Relaxed structures: amorphous Fe71Co18Nb11

A learned potential made each cell by melting and quenching, and DFT then relaxed it at 0 K.

A cell of the glass, with its volume free (Co17Fe69Nb11), relaxed in r2SCAN:
97
Lattice="10.6753 0 0 0 10.6753 0 0 0 10.6753" pbc="T T T"
Fe 9.187 5.679 0.033
Fe 2.863 4.677 0.141
Fe 5.448 4.301 0.155
Fe 0.022 0.379 0.436
Co 3.979 2.318 0.557
Fe 8.336 10.015 0.753
Fe 6.949 6.169 0.876
Co 4.629 6.426 0.861
Fe 7.662 3.749 1.085
Fe 2.754 0.292 1.152
Nb 5.705 0.29 1.225
Fe 9.903 2.855 1.151
Fe 6.283 8.454 1.235
Fe 3.836 8.756 1.213
Fe 1.787 2.572 1.445
Fe 1.43 8.962 1.549
Fe 8.643 7.761 1.628
Fe 0.722 4.701 1.769
Co 0.065 7.06 1.976
Co 5.908 2.573 2.052
Fe 8.396 1.271 2.293
Fe 3.905 3.951 2.269
Fe 8.908 5.383 2.547
Nb 2.539 6.461 2.452
Fe 9.956 9.578 2.582
Fe 6.101 4.95 2.794
Nb 0.78 0.935 3.045
Co 3.811 1.294 3.002
Co 7.576 9.649 3.04
Fe 4.946 7.101 3.103
Co 5.134 9.429 3.238
Fe 7.254 7.236 3.519
Fe 2.783 9.679 3.555
Fe 7.579 3.225 3.664
Co 6.374 0.873 3.824
Fe 10.029 3.241 3.764
Nb 1.964 3.534 3.99
Fe 0.352 5.621 4.012
Fe 9.521 7.579 4.124
Fe 1.189 7.999 4.118
Fe 3.818 5.147 4.415
Fe 8.954 1.112 4.57
Nb 4.931 2.917 4.654
Fe 8.781 5.111 4.9
Fe 0.15 10.069 5.019
Fe 2.633 1.139 5.054
Co 8.445 9.442 5.149
Nb 6.19 5.625 5.324
Fe 3.978 7.695 5.292
Fe 6.141 8.667 5.278
Fe 4.516 10.523 5.281
Fe 2.111 6.19 5.709
Fe 0.505 1.768 5.784
Fe 6.834 0.41 6.025
Co 7.178 2.881 5.981
Fe 0.424 4.268 6.083
Fe 8.11 7.251 6.184
Fe 2.907 3.21 6.414
Fe 10.475 6.532 6.356
Nb 2.084 9.226 6.378
Fe 4.188 5.22 6.788
Fe 9.252 0.456 6.885
Fe 9.278 2.945 6.87
Fe 9.993 8.802 6.929
Fe 8.217 5.086 7.194
Co 5.675 7.126 7.277
Nb 5.099 1.603 7.435
Fe 2.652 0.876 7.522
Fe 4.633 9.634 7.547
Nb 7.338 9.105 7.713
Fe 3.408 7.501 7.762
Fe 1.079 2.789 7.911
Fe 6 4.076 7.915
Co 0.525 0.033 8.197
Fe 7.621 1.527 8.205
Nb 2.055 5.262 8.215
Fe 0.998 7.663 8.314
Fe 10.202 4.885 8.45
Co 9.319 7.171 8.615
Co 3.678 3.184 8.93
Fe 7.023 6.239 8.99
Fe 9.921 1.946 9.165
Fe 4.567 5.752 9.156
Co 9.07 10.221 9.218
Fe 8.124 3.777 9.385
Fe 4.206 0.5 9.646
Fe 5.172 8.263 9.63
Nb 2.32 9.527 9.587
Fe 6.496 10.47 9.574
Fe 1.925 1.574 9.837
Fe 6.004 2.258 9.885
Co 7.767 8.139 10.099
Fe 0.718 3.74 10.155
Fe 2.847 7.172 10.191
Fe 0.74 6.286 10.456
Fe 10.331 8.533 10.48
Co 8.135 1.511 10.658

A cell of the glass, with its volume free (Co19Fe73Nb11), relaxed in r2SCAN:
103
Lattice="10.8883 0 0 0 10.8883 0 0 0 10.8883" pbc="T T T"
Fe 6.05 2.216 0.112
Fe 9.896 3.501 0.065
Nb 0.631 10.071 0.106
Fe 4.746 0.205 0.245
Nb 7.408 4.466 0.227
Fe 4.649 4.492 0.5
Fe 6.223 6.79 0.713
Fe 8.272 1.961 0.842
Co 2.374 1.067 0.977
Co 2.976 9.457 1.088
Fe 2.197 3.866 1.187
Fe 7.623 8.703 1.33
Co 8.944 10.632 1.279
Fe 10.638 5.712 1.37
Fe 1.44 7.706 1.536
Co 10.874 1.322 1.551
Nb 3.834 6.772 1.631
Fe 9.999 8.263 1.619
Fe 4.285 2.337 1.732
Co 5.402 9.235 1.785
Fe 6.414 0.569 2.064
Co 8.314 6.414 2.129
Fe 6.458 2.951 2.494
Fe -0.001 3.427 2.506
Fe 8.61 4.085 2.473
Fe 3.843 0.188 2.59
Fe 6.18 5.32 2.614
Fe 1.431 10.366 2.698
Fe 8.756 1.495 3.054
Fe 4.095 4.336 3.098
Fe 2.294 2.413 3.232
Fe 1.683 5.253 3.216
Fe 10.067 10.143 3.325
Fe 3.416 8.717 3.359
Fe 7.739 10.012 3.53
Nb 6.189 7.697 3.614
Fe 8.896 7.841 3.921
Nb 0.724 7.965 3.932
Fe 0.219 1.372 4.045
Co 10.216 5.568 3.988
Co 5.34 10.256 4.102
Fe 4.547 1.878 4.257
Co 3.362 6.579 4.307
Fe 7.913 5.499 4.413
Co 2.76 10.619 4.64
Fe 9.065 3.239 4.696
Fe 6.841 1.258 4.762
Fe 6.293 3.678 4.796
Fe 0.726 3.646 4.864
Fe 5.482 5.931 5.211
Co 9.019 0.673 5.268
Nb 3.316 4.027 5.489
Fe 1.289 5.83 5.741
Fe 4.351 8.694 5.694
Fe 6.816 9.396 5.733
Co 9.277 9.386 5.712
Fe 2.114 1.678 5.763
Fe 0.498 10.418 5.82
Fe 8.006 7.038 6.144
Fe 1.988 8.29 6.069
Co 4.847 0.407 6.193
Fe 10.492 7.465 6.245
Fe 10.588 2.071 6.338
Fe 9.92 4.764 6.548
Fe 3.434 6.445 6.731
Fe 8.234 2.522 6.849
Fe 7.339 4.788 6.815
Fe 5.755 2.513 6.866
Fe 2.82 10.491 6.997
Fe 5.792 7.347 7.161
Fe 7.181 0.4 7.257
Fe 5.005 4.815 7.287
Fe 1.317 3.651 7.387
Fe 9.518 0.252 7.771
Fe 3.353 2.198 7.85
Fe 0.994 0.922 8.001
Nb 8.281 8.75 7.96
Co 3.24 8.389 8.105
Fe 1.441 6.584 8.19
Fe 0.545 9.121 8.185
Nb 5.387 9.661 8.165
Fe 9.65 6.619 8.342
Co 10.151 2.748 8.503
Co 8.657 4.464 8.818
Fe 7.014 6.157 8.835
Fe 5.387 1.172 8.854
Fe 5.681 3.704 9.135
Fe 2.968 4.389 9.057
Fe 7.825 2.193 9.244
Fe 0.19 4.952 9.485
Nb 4.423 6.467 9.458
Nb 2.832 10.743 9.486
Fe 6.794 8.282 9.883
Nb 1.259 2.403 10.048
Fe 9.772 0.904 10.067
Co 2.318 8.078 10.161
Fe 9.249 9.209 10.175
Co 3.774 2.412 10.273
Fe 0.109 7.418 10.279
Fe 7.207 10.796 10.28
Fe 4.606 8.728 10.493
Fe 8.715 6.754 10.671
Co 2.029 5.797 10.796

A cell of the glass, with its volume free (Co17Fe69Nb11), relaxed in r2SCAN:
97
Lattice="10.681 0 0 0 10.681 0 0 0 10.681" pbc="T T T"
Fe 9.289 2.554 0.057
Co 8.848 0.272 0.257
Fe 2.672 1.924 0.348
Fe 1.956 7.782 0.268
Fe 8.322 8.731 0.325
Co 0.406 1.061 0.368
Co 2.17 10.202 0.377
Co 7.718 6.189 0.54
Fe 10.364 7.218 0.515
Fe 3.462 4.129 0.837
Fe 4.709 6.401 1.01
Fe 6.973 1.782 1.257
Fe 5.951 4.273 1.273
Nb 4.295 0.239 1.546
Nb 0.521 3.648 1.664
Fe 8.362 4.026 1.653
Nb 6.173 8.429 1.746
Nb 10.67 9.641 1.78
Fe 3.25 8.466 2.124
Co 4.568 2.557 2.248
Fe 9.89 5.761 2.257
Nb 2.314 6.019 2.288
Fe 8.044 10.232 2.385
Fe 1.675 1.338 2.504
Fe 8.69 7.761 2.475
Fe 9.247 1.806 2.58
Co 7.032 5.971 2.798
Fe 4.661 4.812 3.224
Co 6.12 0.606 3.251
Fe 0.501 7.627 3.279
Co 4.766 7.108 3.445
Fe 2.703 3.464 3.537
Co 2.227 10.028 3.584
Nb 6.759 3.209 3.692
Fe 9.114 4.208 3.866
Fe 4.551 9.542 3.854
Fe 10.422 0.27 3.98
Fe 0.851 5.234 4.132
Fe 0.456 2.778 4.233
Co 6.859 8.654 4.226
Fe 4.034 1.418 4.335
Fe 2.716 7.842 4.525
Fe 9.243 9.021 4.512
Fe 7.916 0.422 4.685
Nb 8.972 6.569 4.893
Fe 6.18 5.855 4.991
Co 3.44 5.718 5.154
Co 0.758 8.935 5.253
Fe 9.107 2.301 5.384
Nb 1.655 0.991 5.495
Fe 5.052 7.932 5.703
Co 5.573 10.484 5.704
Fe 6.158 2.01 5.764
Fe 4.7 3.86 5.828
Fe 2.096 3.825 5.98
Fe 10.268 4.324 5.968
Fe 0.877 6.569 6.198
Fe 3.299 9.897 6.21
Fe 7.51 4.376 6.272
Fe 9.853 0.047 6.422
Fe 7.508 9.416 6.389
Fe 3.853 1.574 6.928
Fe 2.951 7.656 6.994
Fe 7.878 1.178 7.132
Fe 7.311 7.187 7.092
Fe 9.646 8.333 7.122
Fe 0.558 2.334 7.242
Fe 5.217 5.986 7.352
Fe 1.024 9.547 7.424
Fe 9.422 5.93 7.482
Fe 2.911 5.432 7.605
Co 5.775 0.702 8.023
Fe 6.054 3.242 8.002
Fe 0.752 4.714 8.071
Nb 5.175 8.912 8.094
Nb 9.016 3.35 8.164
Nb 3.17 3.258 8.723
Co 7.387 5.44 8.651
Fe 0.824 7.149 8.716
Fe 1.707 0.781 8.763
Fe 9.893 0.877 8.797
Fe 7.971 9.672 8.755
Fe 2.624 9.078 8.967
Fe 8.886 7.353 9.233
Fe 3.659 6.81 9.36
Fe 3.996 0.397 9.467
Fe 7.436 1.493 9.462
Fe 0.763 2.985 9.715
Fe 5.23 4.961 9.695
Fe 6.335 7.4 9.724
Fe 10.633 9.344 9.705
Fe 9.737 5.077 10.102
Co 7.33 3.761 10.189
Fe 1.69 5.362 10.31
Fe 5.166 2.368 10.353
Co 6.271 10.301 10.487
Fe 4.312 8.776 10.641

A cell of the glass, with its volume free (Co19Fe73Nb11), relaxed in r2SCAN:
103
Lattice="10.8509 0 0 0 10.8509 0 0 0 10.8509" pbc="T T T"
Fe 1.296 10.498 0.057
Fe 2.639 1.654 0.239
Fe 8.168 9.247 0.494
Nb 0.09 2.175 0.579
Fe 4.017 3.626 0.565
Fe 1.627 4.348 0.619
Co 3.707 10.215 0.591
Fe 10.036 4.862 0.735
Fe 3.17 6.254 0.75
Nb 7.534 5.067 0.949
Fe 2.198 8.577 1.133
Fe 8.61 0.791 1.386
Fe 4.871 8.151 1.397
Fe 6.136 10.323 1.442
Fe 9.192 7.347 1.485
Nb 6.578 2.317 1.735
Co 5.118 5.692 1.912
Nb 0.671 6.658 1.898
Nb 10.414 9.903 1.888
Co 4.282 1.26 2.145
Fe 8.892 3.227 2.394
Fe 7.066 7.25 2.429
Fe 1.808 0.31 2.514
Fe 2.297 2.671 2.489
Fe 0.396 4.039 2.773
Fe 2.735 5.105 2.856
Co 7.997 9.445 2.901
Co 10.494 1.604 3.012
Fe 4.577 3.664 3.039
Fe 3.226 7.426 3.121
Fe 3.763 9.866 3.089
Fe 9.216 5.575 3.286
Fe 6.842 4.802 3.474
Co 1.375 8.771 3.501
Fe 6.004 0.216 3.676
Fe 8.296 0.972 3.725
Fe 9.82 8.006 3.85
Fe 5.681 8.69 3.86
Co 0.767 6.054 4.308
Fe 5.134 6.377 4.301
Fe 3.654 1.589 4.381
Fe 6.074 2.496 4.507
Fe 10.311 10.395 4.544
Fe 1.107 1.656 4.704
Fe 7.681 7.23 4.73
Fe 8.283 3.405 4.812
Fe 2.182 3.802 4.862
Co 2.241 10.45 4.918
Fe 10.571 3.919 4.99
Co 7.601 9.703 5.181
Co 4.529 4.3 5.288
Fe 2.82 6.12 5.334
Co 3.615 8.323 5.394
Fe 9.732 6.241 5.723
Fe 9.582 1.771 5.903
Nb 0.899 8.247 5.909
Nb 4.853 10.555 5.852
Fe 7.208 1.026 6.029
Nb 6.81 5.081 6.19
Co 6.014 7.874 6.158
Fe 9.273 8.759 6.444
Fe 0.426 0.189 6.562
Co 2.795 1.453 6.694
Fe 5.084 2.42 6.75
Fe 0.744 2.795 6.948
Fe 9.314 4.201 7.097
Co 4.42 6.311 7.056
Fe 3.137 3.879 7.157
Nb 1.082 5.319 7.15
Fe 2.44 9.882 7.203
Fe 8.184 6.879 7.454
Fe 6.861 9.58 7.507
Fe 8.943 0.116 7.58
Fe 7.479 2.673 7.735
Fe 2.486 7.331 7.76
Fe 4.488 8.788 7.802
Co 5.374 4.415 8.094
Fe 10.477 7.168 8.148
Co 5.655 0.736 8.215
Fe 0.046 9.557 8.381
Co 6.185 7.075 8.539
Fe 9.774 2.225 8.641
Nb 1.264 0.999 8.819
Co 3.904 2.514 9.003
Fe 7.649 4.859 8.961
Fe 8.506 8.834 9.02
Fe 3.628 10.825 9.111
Fe 3.213 5.285 9.246
Fe 1.667 3.456 9.269
Fe 10.318 4.538 9.277
Fe 2.095 8.848 9.442
Nb 7.438 0.638 9.889
Fe 4.103 7.641 9.897
Fe 5.771 9.498 9.9
Co 6.246 3.086 9.98
Fe 1.209 6.486 9.979
Fe 9.026 6.618 10.017
Fe 9.849 0.045 10.171
Fe 5.353 5.367 10.307
Fe 10.605 8.442 10.541
Fe 8.566 2.871 10.641
Fe 5.02 1.2 10.704
Fe 6.738 7.367 10.811
